Computed properties of La4Zn4AsP3 (Imm2)

This crystal was derived from LaAgAs (P63/mmc; itself a constructed crystal) by replacing Ag by Zn, then replacing 75% of the As by P in an ordered pattern.

Method
The geometry is from r2SCAN (500 eV cutoff) under symmetry constraints. Values from the hybrid HSE06 and PBEsol follow a separate relaxation.

Computing times, on virtual CPUs of a shared AMD EPYC server
Method | k-points | One run
r2SCAN | 8×8×8 | 2.5 min on 2 CPUs
PBEsol | 8×8×8 | 3.4 min on 1 CPU
HSE06 | 8×8×8 | 1.8 min on 16 CPUs
One run is the wall time to compute the 12-atom cell from scratch, at fixed geometry with those k-points, plus any analysis of its bands, orbitals and charges, which differs between methods.

The formation energy's elemental references include orthorhombic P. HSE06 tends to make a metal's bands too wide and its moments too large, so a GGA is often nearer to measurement. The density of states is a broadened average over interpolated bands, and can be 20% or more from the value at the Fermi level itself.

Structure
The crystal is orthorhombic (Imm2). Its primitive cell in POSCAR format:
La4Zn4AsP3
1.0
-4.098 0 0
0 7.0957 0
2.049 -3.5478 -8.7992
P As Zn La
3 1 4 4
Direct
0.6246 0.9576 0.2493
0.1254 0.4583 0.2507
0.375 0.0437 0.75
0.875 0.5407 0.75
0.875 0.2 0.75
0.375 0.7175 0.75
0.1247 0.7911 0.2494
0.6253 0.2916 0.2506
0.0016 0.0033 0.0032
0.5013 0.4994 0.0026
0.7484 0.7501 0.4968
0.2487 0.2468 0.4974

Stability
At 0 K, r2SCAN finds no imaginary vibration at the zone centre. Its r2SCAN energy of mixing from LaZnAs and LaZnP in the P63/mmc structure is +3 meV/atom.

Properties
Property | Method and value
Formation energy (eV/atom) | r2SCAN gives −1.001, HSE06 gives −0.983, PBEsol gives −0.916
Volume per atom (Å³) | r2SCAN gives 21.32, HSE06 gives 21.26, PBEsol gives 20.53
Bulk modulus (GPa) | PBEsol gives 88
Density of states within 0.4 eV of E_F (states/eV per atom) | r2SCAN gives 0.37, HSE06 gives 0.28, PBEsol gives 0.38
Shear modulus (GPa) | PBEsol gives 56
Debye temperature from elasticity (K) | PBEsol gives 351

It has no band gap in r2SCAN. It has none in HSE06 either.